Relaxed surfaces of BaAuGa (P213)

Miller indices refer to the conventional cell with roughly a = 6.9 Å. A slab's termination, or an adsorbate's site, needn't be the most stable one. Unless it was free, the lattice is the bulk crystal's, which may come from another functional.

A (201) slab (16 Au, 16 Ba and 16 Ga atoms), relaxed in r2SCAN:
48
Lattice="6.9689 0 0 0 15.5829 0 0 0 27.7306" pbc="T T F"
Ga 4.4 5.592 8.623
Au 2.672 3.787 8.787
Ba 2.662 12.92 8.808
Au 4.562 15.555 8.818
Ba 4.271 9.003 8.88
Ga 2.486 1.321 9.135
Ga 6.368 13.907 9.3
Ba 6.232 2.667 9.408
Ga 0.741 9.979 9.449
Ba 0.884 6.55 9.465
Au 5.898 11.595 10.062
Au 0.977 15.45 10.494
Au 4.641 6.296 11.011
Au 2.344 9.891 11.411
Ga 4.104 11.652 11.839
Ba 2.651 3.627 11.977
Ba 4.154 15.235 12.065
Ga 6.302 4.926 12.308
Ga 2.868 7.574 12.263
Ba 6.222 8.863 12.71
Ba 0.766 12.759 12.652
Ga 0.556 0.832 12.766
Au 5.74 2.59 13.098
Au 1.098 6.257 13.54
Au 4.582 12.443 14.19
Au 2.255 0.527 14.633
Ga 4.04 2.284 14.964
Ba 2.738 9.837 15.02
Ba 4.25 5.941 15.079
Ga 2.818 13.773 15.423
Ga 6.353 11.126 15.468
Ba 0.67 3.464 15.665
Ba 6.135 15.072 15.754
Ga 0.62 7.048 15.892
Au 5.828 8.809 16.319
Au 1.157 12.403 16.72
Au 4.462 3.249 17.236
Au 2.414 7.105 17.669
Ba 2.748 0.45 18.322
Ga 4.226 8.721 18.281
Ba 4.368 12.15 18.265
Ga 2.883 4.792 18.43
Ga 5.971 1.796 18.595
Au 1.078 3.144 18.912
Ba 6.146 5.779 18.922
Ba 0.787 9.696 18.85
Au 6.156 14.912 18.944
Ga 0.915 13.107 19.108

A (110) slab (12 Au, 12 Ba and 12 Ga atoms), relaxed in r2SCAN:
36
Lattice="6.9689 0 0 0 9.8555 0 0 0 30.352" pbc="T T F"
Ba 4.182 7.04 8.148
Ga 0.811 8.317 8.75
Ba 2.78 1.37 8.991
Au 4.719 3.946 9.528
Au 5.878 9.552 9.765
Ga 6.42 2.145 9.908
Ga 2.651 4.96 10.518
Au 2.287 7.472 10.634
Au 1.127 3.195 11.458
Ba 6.285 6.041 11.456
Ga 4.125 8.989 11.476
Ba 0.777 9.825 12.637
Ba 4.212 2.443 12.851
Ga 0.576 3.335 13.92
Ba 2.682 6.273 13.923
Au 4.586 9.004 13.957
Au 5.778 4.904 14.788
Ga 6.332 7.372 14.782
Ga 2.848 0.019 15.57
Au 2.293 2.488 15.564
Ba 6.167 1.118 16.429
Ga 4.061 4.057 16.432
Au 1.102 8.243 16.395
Ba 0.727 4.949 17.501
Ba 4.261 7.422 17.715
Ba 2.8 1.35 18.896
Au 4.612 4.197 18.894
Ga 0.641 8.258 18.875
Au 5.771 9.775 19.718
Ga 6.135 2.431 19.834
Ga 2.935 5.247 20.444
Au 2.393 7.695 20.587
Au 1.234 3.445 20.824
Ba 6.265 6.022 21.36
Ga 4.296 8.93 21.602
Ba 0.698 0.352 22.204

A (100) slab (8 Au, 8 Ba and 8 Ga atoms), relaxed in r2SCAN:
24
Lattice="6.9689 0 0 0 6.9689 0 0 0 28.5398" pbc="T T F"
Ba 4.149 2.739 8.176
Ga 0.872 3.809 8.361
Au 5.903 5.368 8.522
Ga 4.012 6.53 9.664
Ba 0.798 0.781 9.841
Au 2.377 4.701 10.167
Au 4.652 1.249 11.4
Ba 6.229 4.342 11.747
Ga 2.886 2.965 11.894
Ga 6.372 0.658 13.132
Ba 2.71 6.257 13.338
Au 1.15 2.412 13.646
Au 5.819 5.896 14.894
Ba 4.259 2.773 15.202
Ga 0.597 4.142 15.407
Ga 4.083 6.449 16.646
Ba 0.74 0.857 16.793
Au 2.316 4.734 17.14
Au 4.591 1.217 18.373
Ba 6.171 4.265 18.699
Ga 2.957 3.045 18.876
Au 1.066 1.883 20.018
Ga 6.097 0.324 20.179
Ba 2.82 6.224 20.364

A (210) slab (16 Au, 16 Ba and 16 Ga atoms), relaxed in r2SCAN with the first 22 atoms held:
48
Lattice="6.9689 0 0 0 15.5829 0 0 0 27.7174" pbc="T T F"
Ga 2.871 1.833 11.477
Au 1.143 0.024 11.789
Ba 0.789 12.113 11.801
Ba 2.695 8.291 11.947
Au 2.341 4.164 12.276
Au 5.826 6.744 12.325
Ba 6.18 2.617 12.653
Au 4.628 10.884 12.812
Ba 4.274 14.378 12.8
Ga 6.355 9.075 13.124
Ga 4.098 5.41 13.584
Ga 0.614 14.848 14.133
Ga 2.871 11.182 14.594
Ba 0.789 5.88 14.918
Au 1.143 9.374 14.906
Ba 2.695 2.058 15.064
Au 5.826 0.511 15.441
Au 2.341 13.513 15.393
Ba 6.18 11.967 15.77
Au 4.628 4.65 15.928
Ba 4.274 8.144 15.916
Ga 6.355 2.842 16.24
Ga 0.801 11.891 8.119
Ga 2.786 8.036 8.407
Ba 0.856 2.738 8.753
Au 1.142 6.2 8.829
Ba 2.982 14.544 8.779
Au 2.424 10.365 9.154
Ba 6.134 8.937 9.305
Au 5.903 13.018 9.312
Au 4.671 1.668 9.69
Ba 4.263 5.048 9.706
Ga 6.414 15.402 9.931
Ga 4.12 11.681 10.472
Ga 0.481 5.352 11.051
Ga 3.966 14.906 16.666
Ga 0.636 8.577 17.245
Ga 2.93 4.856 17.787
Au 1.186 3.007 18.028
Ba 0.779 15.209 18.012
Au 2.419 7.24 18.406
Ba 2.649 11.32 18.413
Au 5.909 9.893 18.564
Ba 6.467 5.714 18.939
Au 4.627 14.058 18.888
Ba 4.34 1.937 18.965
Ga 6.27 12.222 19.31
Ga 4.285 8.367 19.599
